Relaxed structures from a DFT study of these cases:
- bis(tert-butylimido)bis(dimethylamido)molybdenum adsorbed on a full inhibitor layer of acetylacetone (enol) (bound by Hacac → C5H7O2* + ½ H2; 3.4 per nm²) on bare TiN(100)
- the reaction Mo(NtBu)2(NMe2)2 → Mo(NtBu)2(NMe2)* + NMe2* (Mo(NtBu)2(NMe2)2 = bis(tert-butylimido)bis(dimethylamido)molybdenum) at a full inhibitor layer of acetylacetone (enol) (bound by Hacac → C5H7O2* + ½ H2; 3.4 per nm²) on bare TiN(100)
- the reaction [C5H7O2]* + Mo(NtBu)2(NMe2)2 → NMe2* + [C5H7O2]Mo(NtBu)2(NMe2)* (Mo(NtBu)2(NMe2)2 = bis(tert-butylimido)bis(dimethylamido)molybdenum) at a full inhibitor layer of acetylacetone (enol) (bound by Hacac → C5H7O2* + ½ H2; 3.4 per nm²) on bare TiN(100)
- bis(tert-butylimido)bis(dimethylamido)molybdenum adsorbed on a full inhibitor layer of acetylacetone (enol) (bound by Hacac → C5H7O2* + ½ H2; 3.4 per nm²), less one molecule per cell, on bare TiN(100)
- the reaction Mo(NtBu)2(NMe2)2 → Mo(NtBu)2(NMe2)* + NMe2* (Mo(NtBu)2(NMe2)2 = bis(tert-butylimido)bis(dimethylamido)molybdenum) at a full inhibitor layer of acetylacetone (enol) (bound by Hacac → C5H7O2* + ½ H2; 3.4 per nm²), less one molecule per cell, on bare TiN(100)
- the reaction [C5H7O2]* + Mo(NtBu)2(NMe2)2 → NMe2* + [C5H7O2]Mo(NtBu)2(NMe2)* (Mo(NtBu)2(NMe2)2 = bis(tert-butylimido)bis(dimethylamido)molybdenum) at a full inhibitor layer of acetylacetone (enol) (bound by Hacac → C5H7O2* + ½ H2; 3.4 per nm²), less one molecule per cell, on bare TiN(100)

They can include metastable forms and reference structures, such as a clean host or a free molecule. Learned potentials proposed many of the starting structures, and made any amorphous part.

A slab (C37H65MoN84O10Ti80), relaxed in r2SCAN+rVV10 with the first 80 atoms held:
277
Lattice="13.3585 0 0 0 13.3585 0 0 0 30" pbc="T T F"
N 0 0 6
N 6.679 0 6
Ti 4.676 0.668 6
Ti 11.355 0.668 6
N 2.672 1.336 6
N 9.351 1.336 6
Ti 0.668 2.004 6
Ti 7.347 2.004 6
N 5.343 2.672 6
N 12.023 2.672 6
Ti 3.34 3.34 6
Ti 10.019 3.34 6
N 1.336 4.008 6
N 8.015 4.008 6
Ti 6.011 4.676 6
Ti 12.691 4.676 6
N 4.008 5.343 6
N 10.687 5.343 6
Ti 2.004 6.011 6
Ti 8.683 6.011 6
N 0 6.679 6
N 6.679 6.679 6
Ti 4.676 7.347 6
Ti 11.355 7.347 6
N 2.672 8.015 6
N 9.351 8.015 6
Ti 0.668 8.683 6
Ti 7.347 8.683 6
N 5.343 9.351 6
N 12.023 9.351 6
Ti 3.34 10.019 6
Ti 10.019 10.019 6
N 1.336 10.687 6
N 8.015 10.687 6
Ti 6.011 11.355 6
Ti 12.691 11.355 6
N 4.008 12.023 6
N 10.687 12.023 6
Ti 2.004 12.691 6
Ti 8.683 12.691 6
Ti 0 0 8.112
Ti 6.679 0 8.112
N 4.676 0.668 8.112
N 11.355 0.668 8.112
Ti 2.672 1.336 8.112
Ti 9.351 1.336 8.112
N 0.668 2.004 8.112
N 7.347 2.004 8.112
Ti 5.343 2.672 8.112
Ti 12.023 2.672 8.112
N 3.34 3.34 8.112
N 10.019 3.34 8.112
Ti 1.336 4.008 8.112
Ti 8.015 4.008 8.112
N 6.011 4.676 8.112
N 12.691 4.676 8.112
Ti 4.008 5.343 8.112
Ti 10.687 5.343 8.112
N 2.004 6.011 8.112
N 8.683 6.011 8.112
Ti 0 6.679 8.112
Ti 6.679 6.679 8.112
N 4.676 7.347 8.112
N 11.355 7.347 8.112
Ti 2.672 8.015 8.112
Ti 9.351 8.015 8.112
N 0.668 8.683 8.112
N 7.347 8.683 8.112
Ti 5.343 9.351 8.112
Ti 12.023 9.351 8.112
N 3.34 10.019 8.112
N 10.019 10.019 8.112
Ti 1.336 10.687 8.112
Ti 8.015 10.687 8.112
N 6.011 11.355 8.112
N 12.691 11.355 8.112
Ti 4.008 12.023 8.112
Ti 10.687 12.023 8.112
N 2.004 12.691 8.112
N 8.683 12.691 8.112
N 0 0.002 10.243
N 6.678 0.002 10.238
Ti 4.643 0.66 10.215
Ti 11.324 0.656 10.218
Ti 0.697 2.007 10.231
Ti 7.375 2.008 10.226
N 5.343 2.676 10.237
N 12.022 2.672 10.238
Ti 3.305 3.343 10.231
Ti 9.983 3.334 10.228
Ti 6.051 4.692 10.226
Ti 12.728 4.685 10.223
N 4.01 5.342 10.243
N 10.688 5.338 10.245
Ti 1.983 6.018 10.228
Ti 8.667 6.029 10.236
Ti 4.669 7.354 10.237
Ti 11.342 7.352 10.222
N 9.356 8.013 10.242
Ti 7.375 8.643 10.215
Ti 0.689 8.666 10.228
N 5.345 9.349 10.243
N 12.028 9.35 10.237
Ti 3.312 10.03 10.226
Ti 10.013 10.015 10.208
N 8.007 10.687 10.237
Ti 5.987 11.356 10.223
Ti 12.69 11.353 10.233
Ti 2.028 12.677 10.227
Ti 8.715 12.702 10.216
N 2.672 1.334 10.259
N 9.353 1.337 10.257
N 1.335 4.01 10.27
N 8.016 4.014 10.271
N 6.672 6.681 10.268
N 13.351 6.684 10.261
N 2.676 8.015 10.264
N 1.327 10.686 10.267
N 4.009 12.017 10.26
N 10.694 12.015 10.26
Ti 5.348 2.673 12.206
Ti 12.026 2.67 12.209
Ti 10.685 5.347 12.221
Ti 4.008 5.352 12.221
Ti 5.338 9.351 12.224
Ti 12.023 9.358 12.223
Ti 8.013 10.682 12.212
Ti 0 13.344 12.223
Ti 6.683 13.354 12.216
N 4.702 0.674 12.304
N 11.38 0.67 12.313
N 3.355 3.347 12.342
N 10.035 3.35 12.338
N 5.988 4.67 12.334
N 12.665 4.667 12.324
N 2.018 6.006 12.306
N 8.7 6.018 12.321
N 11.349 7.346 12.31
N 4.677 7.35 12.334
N 0.652 8.69 12.299
N 7.343 8.705 12.322
N 3.354 10.019 12.303
N 10.013 10.021 12.292
N 6.034 11.348 12.35
N 12.689 11.356 12.341
N 1.989 12.695 12.312
N 8.66 12.677 12.319
Ti 2.665 1.344 12.383
Ti 9.344 1.338 12.392
N 0.652 1.989 12.356
N 7.329 1.989 12.351
Ti 1.329 4.01 12.437
Ti 8.009 4.003 12.429
Ti 0.008 6.676 12.413
Ti 6.683 6.68 12.425
Ti 2.665 8.021 12.426
Ti 1.329 10.681 12.432
Ti 4.002 12.026 12.393
Ti 10.673 12.032 12.415
Ti 9.38 8.033 12.535
O 2.921 1.218 14.386
O 9.58 1.199 14.361
O 7.886 4.038 14.401
O 1.188 4.068 14.418
O 6.63 6.717 14.434
O 13.352 6.676 14.354
O 2.665 8.054 14.376
O 1.393 10.636 14.384
O 10.648 11.947 14.397
O 4.123 12.002 14.393
N 9.416 8.107 14.459
H 9.061 10.153 14.732
H 11.766 3.053 14.887
H 5.046 3.255 14.914
H 10.653 6.468 14.873
H 7.655 9.11 15.077
C 8.75 9.185 15.149
C 10.481 1.382 15.24
C 3.881 1.476 15.176
H 3.332 3.55 15.206
H 8.95 6.18 15.227
H 10.105 3.498 15.262
C 9.736 6.941 15.254
H 6.357 11.098 15.436
C 4.763 12.506 15.368
C 10.9 2.798 15.516
C 4.171 2.918 15.487
C 11.062 12.34 15.536
C 7.372 4.017 15.567
C 0.691 4.086 15.592
C 13.184 6.443 15.589
C 2.728 8.305 15.618
C 1.872 10.663 15.563
H 2.002 12.775 15.647
C 4.703 0.493 15.748
H 7.385 1.885 15.684
C 6.55 6.396 15.657
H 0.583 1.958 15.758
C 11.094 0.329 15.931
H 12.033 8.217 15.854
H 12.287 10.645 15.94
H 3.869 6.547 16.044
C 5.647 11.562 16.128
C 6.755 5.106 16.181
C 0.077 5.196 16.184
H 5.715 8.306 16.201
H 9.015 9.201 16.22
C 2.464 9.558 16.191
C 7.524 2.74 16.347
H 9.916 7.212 16.304
C 1.709 11.956 16.307
C 0.818 2.816 16.392
C 12.722 7.594 16.427
H 5.377 0.81 16.532
H 11.231 2.941 16.544
H 4.44 3.062 16.535
C 3.077 7.143 16.502
H 5.028 10.756 16.532
C 11.552 11.269 16.455
H 2.201 6.491 16.582
H 0.658 12.104 16.563
H 1.85 2.683 16.724
H 8.539 2.67 16.746
C 6.285 7.493 16.652
H 0.224 8.221 16.684
H 10.721 10.599 16.722
H 11.659 0.574 16.822
H 6.19 12.05 16.935
H 7.248 7.888 16.989
H 6.832 2.695 17.187
H 6.498 4.975 17.225
H 13.159 5.096 17.227
H 2.683 9.663 17.247
H 2.297 11.985 17.224
H 0.175 2.823 17.271
H 12.241 7.283 17.355
H 11.972 11.655 17.381
H 5.769 7.116 17.534
H 3.368 7.454 17.504
H 9.164 5.09 17.607
H 10.901 5.166 17.924
H 8.526 12.105 18.309
C 9.934 4.907 18.36
H 0.58 10.217 18.401
H 6.76 10.263 18.383
H 9.936 3.842 18.611
H 0.587 7.76 19.096
Mo 10.165 8.828 19.111
N 8.727 10.177 19.14
N 9.681 7.139 19.242
C 7.314 9.873 19.248
C 8.977 11.604 19.178
H 10.048 11.806 19.165
H 7.16 8.797 19.301
H 7.518 5.639 19.442
C 0.512 10.484 19.457
H 0.007 11.449 19.537
C 9.672 5.749 19.613
N 11.781 9.298 19.627
H 1.524 10.586 19.859
C 0.478 8.073 20.137
H 8.549 12.057 20.084
C 8.288 5.411 20.182
H 11.739 5.674 20.234
C 13.087 9.408 20.218
H 6.884 10.332 20.15
H 8.22 4.352 20.444
H 1.473 8.161 20.58
C 10.754 5.473 20.659
H 13.283 7.302 20.673
H 10.72 4.432 20.992
H 8.092 6.007 21.075
H 10.618 6.125 21.523
C 12.917 9.817 21.685
H 12.376 10.762 21.752
H 12.345 9.057 22.219
H 0.532 9.932 22.168

A slab (C37H65MoN84O10Ti80, net moment 0.9 μB), relaxed in r2SCAN+rVV10 with the first 80 atoms held:
277
Lattice="13.3585 0 0 0 13.3585 0 0 0 30" pbc="T T F"
N 0 0 6
N 6.679 0 6
Ti 4.676 0.668 6
Ti 11.355 0.668 6
N 2.672 1.336 6
N 9.351 1.336 6
Ti 0.668 2.004 6
Ti 7.347 2.004 6
N 5.343 2.672 6
N 12.023 2.672 6
Ti 3.34 3.34 6
Ti 10.019 3.34 6
N 1.336 4.008 6
N 8.015 4.008 6
Ti 6.011 4.676 6
Ti 12.691 4.676 6
N 4.008 5.343 6
N 10.687 5.343 6
Ti 2.004 6.011 6
Ti 8.683 6.011 6
N 0 6.679 6
N 6.679 6.679 6
Ti 4.676 7.347 6
Ti 11.355 7.347 6
N 2.672 8.015 6
N 9.351 8.015 6
Ti 0.668 8.683 6
Ti 7.347 8.683 6
N 5.343 9.351 6
N 12.023 9.351 6
Ti 3.34 10.019 6
Ti 10.019 10.019 6
N 1.336 10.687 6
N 8.015 10.687 6
Ti 6.011 11.355 6
Ti 12.691 11.355 6
N 4.008 12.023 6
N 10.687 12.023 6
Ti 2.004 12.691 6
Ti 8.683 12.691 6
Ti 0 0 8.112
Ti 6.679 0 8.112
N 4.676 0.668 8.112
N 11.355 0.668 8.112
Ti 2.672 1.336 8.112
Ti 9.351 1.336 8.112
N 0.668 2.004 8.112
N 7.347 2.004 8.112
Ti 5.343 2.672 8.112
Ti 12.023 2.672 8.112
N 3.34 3.34 8.112
N 10.019 3.34 8.112
Ti 1.336 4.008 8.112
Ti 8.015 4.008 8.112
N 6.011 4.676 8.112
N 12.691 4.676 8.112
Ti 4.008 5.343 8.112
Ti 10.687 5.343 8.112
N 2.004 6.011 8.112
N 8.683 6.011 8.112
Ti 0 6.679 8.112
Ti 6.679 6.679 8.112
N 4.676 7.347 8.112
N 11.355 7.347 8.112
Ti 2.672 8.015 8.112
Ti 9.351 8.015 8.112
N 0.668 8.683 8.112
N 7.347 8.683 8.112
Ti 5.343 9.351 8.112
Ti 12.023 9.351 8.112
N 3.34 10.019 8.112
N 10.019 10.019 8.112
Ti 1.336 10.687 8.112
Ti 8.015 10.687 8.112
N 6.011 11.355 8.112
N 12.691 11.355 8.112
Ti 4.008 12.023 8.112
Ti 10.687 12.023 8.112
N 2.004 12.691 8.112
N 8.683 12.691 8.112
N -0.001 0.001 10.243
N 6.677 0.002 10.24
Ti 4.641 0.659 10.222
Ti 11.322 0.657 10.224
Ti 0.698 2.003 10.228
Ti 7.377 2.004 10.225
N 5.342 2.675 10.238
N 12.022 2.672 10.239
Ti 3.306 3.337 10.233
Ti 9.984 3.331 10.231
Ti 6.051 4.692 10.219
Ti 12.727 4.688 10.22
N 4.01 5.341 10.241
N 10.688 5.338 10.245
Ti 1.982 6.021 10.223
Ti 8.669 6.034 10.23
Ti 4.67 7.354 10.231
Ti 11.345 7.352 10.227
N 9.358 8.014 10.245
Ti 7.378 8.646 10.211
Ti 0.689 8.667 10.227
N 12.029 9.35 10.238
N 5.345 9.35 10.241
Ti 3.313 10.034 10.225
Ti 10.014 10.015 10.213
N 8.008 10.688 10.238
Ti 5.988 11.358 10.223
Ti 12.691 11.352 10.234
Ti 2.028 12.681 10.23
Ti 8.715 12.705 10.223
N 2.672 1.334 10.269
N 9.352 1.337 10.267
N 1.335 4.009 10.259
N 8.016 4.014 10.261
N 6.672 6.681 10.261
N 13.35 6.685 10.264
N 2.676 8.016 10.26
N 1.328 10.686 10.266
N 4.009 12.019 10.26
N 10.693 12.015 10.261
Ti 5.337 2.676 12.207
Ti 12.017 2.672 12.208
Ti 4.005 5.352 12.22
Ti 10.684 5.351 12.222
Ti 5.339 9.351 12.22
Ti 12.022 9.353 12.224
Ti 8.015 10.682 12.212
Ti 13.355 13.345 12.221
Ti 6.68 13.354 12.216
N 4.7 0.676 12.326
N 11.377 0.671 12.332
N 0.652 1.994 12.339
N 7.33 1.996 12.338
N 5.986 4.672 12.313
N 12.664 4.671 12.315
N 2.02 6.006 12.3
N 8.702 6.02 12.312
N 4.676 7.348 12.325
N 11.347 7.346 12.326
N 0.655 8.685 12.293
N 7.342 8.703 12.311
N 3.356 10.014 12.301
N 10.013 10.013 12.304
N 12.69 11.352 12.338
N 1.988 12.694 12.312
N 8.662 12.68 12.328
Ti 2.672 1.328 12.422
Ti 9.353 1.328 12.426
N 3.358 3.35 12.362
N 10.037 3.356 12.356
Ti 1.343 3.999 12.395
Ti 8.018 3.998 12.39
Ti 0.019 6.672 12.413
Ti 6.681 6.679 12.404
Ti 2.678 8.021 12.415
Ti 1.332 10.679 12.433
N 6.035 11.344 12.355
Ti 4.002 12.02 12.401
Ti 10.679 12.029 12.416
Ti 9.374 8.03 12.54
O 7.786 4.145 14.35
O 2.785 1.271 14.431
O 9.487 1.279 14.413
O 1.103 4.138 14.367
O 13.344 6.739 14.396
O 6.576 6.777 14.423
O 2.664 8.046 14.359
O 1.369 10.609 14.381
O 10.639 11.986 14.383
O 4.052 12.051 14.372
N 9.318 8.09 14.482
H 8.868 10.119 14.743
H 10.458 6.392 14.93
H 5.692 2.221 14.962
H 12.311 2.245 14.964
H 7.484 9.021 15.006
C 8.571 9.135 15.136
C 6.908 3.944 15.249
H 8.737 6.179 15.23
H 0.638 1.844 15.281
H 7.374 1.851 15.295
C 0.213 3.947 15.255
C 9.553 6.907 15.281
C 3.4 1.337 15.542
C 12.957 6.343 15.538
C 4.502 12.442 15.492
C 9.97 1.261 15.589
C 6.56 2.521 15.563
C 13.193 2.524 15.56
C 6.304 6.341 15.58
C 2.551 8.192 15.612
C 1.692 10.549 15.609
H 6.235 11.205 15.56
C 10.793 12.246 15.616
H 10.073 3.393 15.715
H 3.374 3.468 15.66
H 1.737 12.654 15.82
C 6.276 4.979 15.94
C 12.942 4.995 15.939
H 11.854 8.119 15.954
H 12.07 10.567 15.96
C 4.206 0.32 16.074
H 3.655 6.416 16.051
C 10.542 0.136 16.201
H 5.444 8.196 16.249
H 8.768 9.153 16.222
C 2.207 9.404 16.234
C 5.397 11.474 16.211
C 3.239 2.612 16.326
H 1.933 6.285 16.321
H 9.716 7.168 16.338
C 9.887 2.543 16.376
C 2.789 6.958 16.436
H 4.837 10.556 16.411
C 1.424 11.792 16.41
C 12.506 7.417 16.479
C 11.266 11.106 16.469
H 6.265 2.389 16.604
H 12.903 2.387 16.602
C 6.032 7.366 16.646
H 10.448 10.388 16.598
H 0.351 11.895 16.59
H 2.221 2.683 16.718
H 8.881 2.679 16.783
H 12.394 4.752 16.84
H 0.026 7.984 16.804
H 5.765 4.724 16.86
H 4.653 0.516 17.041
H 6.993 7.766 16.984
H 5.781 11.88 17.146
H 10.822 0.245 17.242
H 10.589 2.552 17.207
H 3.934 2.672 17.162
H 2.3 9.441 17.313
H 11.992 7.026 17.357
H 1.941 11.791 17.369
H 5.533 6.931 17.511
H 2.922 7.18 17.495
H 11.596 11.418 17.458
H 10.428 5.043 18.009
H 7.936 5.041 18.204
H 0.201 9.88 18.437
H 8.014 11.958 18.353
H 6.279 10.118 18.509
C 10.525 4.98 19.095
Mo 9.729 8.708 19.146
H 9.588 11.673 19.11
N 8.277 10.035 19.172
C 8.521 11.466 19.195
C 8.028 4.96 19.288
H 0.042 7.479 19.293
C 6.871 9.72 19.342
H 10.59 3.926 19.379
H 11.446 5.484 19.394
N 9.263 7.028 19.361
H 6.726 8.641 19.384
C 0.145 10.213 19.475
H 13.074 11.217 19.49
H 8.032 3.901 19.563
H 7.157 5.436 19.744
N 11.336 9.189 19.676
C 9.316 5.645 19.759
H 1.158 10.261 19.883
H 8.148 11.917 20.125
C 13.281 7.857 20.31
C 12.636 9.247 20.29
H 6.481 10.164 20.27
H 0.905 7.893 20.787
H 12.65 7.161 20.865
C 9.437 5.571 21.284
H 9.46 4.53 21.613
H 10.352 6.066 21.614
C 12.473 9.766 21.723
H 11.993 10.746 21.718
H 8.589 6.07 21.756
H 0.09 9.853 22.208
H 11.852 9.082 22.304

A slab (C37H65MoN84O10Ti80), relaxed in r2SCAN+rVV10 with the first 80 atoms held:
277
Lattice="13.3585 0 0 0 13.3585 0 0 0 30" pbc="T T F"
N 0 0 6
N 6.679 0 6
Ti 4.676 0.668 6
Ti 11.355 0.668 6
N 2.672 1.336 6
N 9.351 1.336 6
Ti 0.668 2.004 6
Ti 7.347 2.004 6
N 5.343 2.672 6
N 12.023 2.672 6
Ti 3.34 3.34 6
Ti 10.019 3.34 6
N 1.336 4.008 6
N 8.015 4.008 6
Ti 6.011 4.676 6
Ti 12.691 4.676 6
N 4.008 5.343 6
N 10.687 5.343 6
Ti 2.004 6.011 6
Ti 8.683 6.011 6
N 0 6.679 6
N 6.679 6.679 6
Ti 4.676 7.347 6
Ti 11.355 7.347 6
N 2.672 8.015 6
N 9.351 8.015 6
Ti 0.668 8.683 6
Ti 7.347 8.683 6
N 5.343 9.351 6
N 12.023 9.351 6
Ti 3.34 10.019 6
Ti 10.019 10.019 6
N 1.336 10.687 6
N 8.015 10.687 6
Ti 6.011 11.355 6
Ti 12.691 11.355 6
N 4.008 12.023 6
N 10.687 12.023 6
Ti 2.004 12.691 6
Ti 8.683 12.691 6
Ti 0 0 8.112
Ti 6.679 0 8.112
N 4.676 0.668 8.112
N 11.355 0.668 8.112
Ti 2.672 1.336 8.112
Ti 9.351 1.336 8.112
N 0.668 2.004 8.112
N 7.347 2.004 8.112
Ti 5.343 2.672 8.112
Ti 12.023 2.672 8.112
N 3.34 3.34 8.112
N 10.019 3.34 8.112
Ti 1.336 4.008 8.112
Ti 8.015 4.008 8.112
N 6.011 4.676 8.112
N 12.691 4.676 8.112
Ti 4.008 5.343 8.112
Ti 10.687 5.343 8.112
N 2.004 6.011 8.112
N 8.683 6.011 8.112
Ti 0 6.679 8.112
Ti 6.679 6.679 8.112
N 4.676 7.347 8.112
N 11.355 7.347 8.112
Ti 2.672 8.015 8.112
Ti 9.351 8.015 8.112
N 0.668 8.683 8.112
N 7.347 8.683 8.112
Ti 5.343 9.351 8.112
Ti 12.023 9.351 8.112
N 3.34 10.019 8.112
N 10.019 10.019 8.112
Ti 1.336 10.687 8.112
Ti 8.015 10.687 8.112
N 6.011 11.355 8.112
N 12.691 11.355 8.112
Ti 4.008 12.023 8.112
Ti 10.687 12.023 8.112
N 2.004 12.691 8.112
N 8.683 12.691 8.112
N 0.003 0.005 10.235
N 6.677 0.002 10.239
Ti 4.641 0.661 10.228
Ti 11.32 0.655 10.224
Ti 0.7 2.014 10.221
Ti 7.369 1.997 10.232
N 12.03 2.67 10.233
Ti 3.319 3.335 10.248
Ti 10.029 3.359 10.23
N 8.015 4.004 10.238
Ti 6.026 4.723 10.217
Ti 12.702 4.694 10.236
N 4.002 5.341 10.247
N 10.69 5.339 10.246
Ti 1.988 6.021 10.248
Ti 8.677 6.007 10.226
N 6.674 6.68 10.247
Ti 4.677 7.344 10.242
Ti 11.371 7.303 10.227
N 9.359 8.016 10.235
Ti 7.332 8.631 10.21
Ti 0.681 8.669 10.231
N 12.025 9.341 10.238
N 5.339 9.351 10.24
Ti 3.319 10.024 10.23
Ti 10.024 10.04 10.225
N 8.01 10.681 10.243
Ti 5.996 11.36 10.223
Ti 12.698 11.351 10.215
Ti 2.033 12.687 10.228
Ti 8.71 12.704 10.218
N 2.673 1.336 10.273
N 9.352 1.346 10.264
N 5.345 2.678 10.25
N 1.336 4.014 10.265
N 0.004 6.681 10.274
N 2.671 8.016 10.274
N 1.334 10.685 10.257
N 4.011 12.018 10.263
N 10.692 12.018 10.255
Ti 6.679 0 12.217
Ti 5.333 2.67 12.232
Ti 12.017 2.67 12.214
Ti 8.023 4.006 12.236
N 8.695 6.008 12.247
Ti 9.346 8.005 12.224
Ti 5.346 9.348 12.236
Ti 12.017 9.362 12.216
Ti 8.029 10.695 12.216
Ti 13.354 13.35 12.207
N 4.693 0.679 12.344
N 11.379 0.675 12.33
N 0.656 1.99 12.31
N 10.03 3.347 12.347
N 6.025 4.67 12.317
N 12.679 4.669 12.304
Ti 4.018 5.358 12.261
N 2.021 6.007 12.336
N 4.634 7.366 12.28
N 11.348 7.354 12.325
N 0.649 8.686 12.303
N 7.346 8.688 12.325
N 3.35 10.013 12.31
N 6.042 11.344 12.342
N 12.684 11.359 12.307
N 1.992 12.694 12.304
N 8.668 12.676 12.326
Ti 9.358 1.323 12.4
N 7.333 2.01 12.365
N 3.356 3.346 12.371
Ti 1.355 3.989 12.399
Ti 0.016 6.67 12.442
N 10.01 9.996 12.362
Ti 1.338 10.696 12.4
Ti 4.01 12.021 12.412
Ti 10.702 12.033 12.392
Ti 2.666 1.314 12.453
Ti 10.688 5.361 12.525
Ti 2.664 8.038 12.461
Ti 6.675 6.692 12.687
O 1.302 10.699 14.327
O 9.34 1.153 14.413
O 1.063 4.067 14.36
N 10.326 5.572 14.438
O 10.721 11.987 14.409
O 4.097 12.056 14.361
O 2.546 1.21 14.484
O 7.253 6.632 14.518
O 0.003 6.75 14.474
H 9.224 7.408 14.484
O 2.601 8.107 14.457
H 11.833 2.621 14.618
H 8.446 4.576 14.646
H 3.954 6.133 14.639
H 4.811 8.865 14.587
C 5.958 7.003 14.653
H 4.799 2.776 14.805
H 10.985 7.525 14.807
H 0.034 1.78 14.877
C 4.998 5.947 14.906
C 10.104 6.902 14.948
H 6.579 9.03 14.872
H 9.891 3.577 14.951
H 3.394 3.811 15.077
C 9.479 4.581 15.057
C 5.694 8.422 15.076
H 6.804 1.534 15.184
C 12.751 2.584 15.231
C 0.087 3.917 15.172
C 8.699 0.593 15.356
C 9.975 11.79 15.417
C 4.388 3.572 15.452
C 5.286 4.748 15.477
H 9.913 9.667 15.496
C 4.371 12.403 15.55
C 13.07 6.314 15.629
C 1.301 10.573 15.586
C 2.828 1.023 15.709
C 2.389 8.311 15.697
H 6.245 11.395 15.671
H 13.039 11.922 15.866
C 8.982 12.673 15.863
C 7.571 1.381 15.952
O 6.499 4.485 16.034
C 12.994 4.955 15.977
H 9.836 6.888 16.014
H 9.325 4.792 16.124
H 5.483 8.502 16.149
C 3.774 0.116 16.212
H 7.914 2.379 16.229
H 12.381 2.368 16.235
C 10.195 10.497 16.152
H 2.33 6.252 16.298
H 12.597 8.314 16.259
C 1.849 9.478 16.257
C 5.354 11.542 16.288
C 0.634 11.682 16.346
H 1.267 12.57 16.275
H 1.884 2.835 16.412
H 4.324 3.122 16.446
H 11.26 10.381 16.367
H 4.908 10.558 16.453
C 2.066 1.817 16.745
H 3.822 7.071 16.719
C 2.739 7.201 16.656
C 12.709 7.323 16.691
H 8.401 12.354 16.719
H 7.113 0.889 16.81
H 12.39 4.705 16.842
H 1.096 1.345 16.924
H 9.624 10.428 17.076
H 11.79 7.031 17.2
H 7.46 8.73 17.239
H 5.64 11.968 17.249
H 3.998 0.201 17.268
H 1.752 9.485 17.335
H 10.196 2.884 17.395
H 0.138 7.36 17.446
H 0.481 11.444 17.398
H 2.601 1.83 17.694
H 2.36 7.407 17.657
Mo 6.625 4.849 17.937
H 10.442 5.356 17.923
H 5.028 8.82 18.134
H 8.709 7.962 18.224
C 7.786 8.544 18.264
N 6.42 6.543 18.364
C 10.041 2.688 18.457
N 8.132 4.158 18.495
H 9.397 1.811 18.55
H 7.995 9.501 18.749
H 11.006 2.463 18.919
H 3.095 3.935 18.86
N 5.2 3.891 18.87
H 3.881 5.52 18.853
C 10.308 5.125 18.98
C 6.711 7.78 19.045
H 4.525 1.907 19.053
H 6.285 2.113 19.101
C 9.396 3.905 19.135
C 5.421 8.606 19.129
C 3.945 4.51 19.253
C 5.339 2.554 19.41
H 11.288 4.932 19.423
H 9.87 5.997 19.468
H 5.609 9.554 19.638
H 4.658 8.058 19.685
H 3.843 4.551 20.347
H 8.12 6.88 20.423
H 5.294 2.564 20.509
C 7.209 7.478 20.463
C 9.145 3.614 20.619
H 8.489 2.749 20.73
H 6.454 6.915 21.016
H 7.421 8.405 21.003
H 10.087 3.405 21.13
H 8.668 4.471 21.096
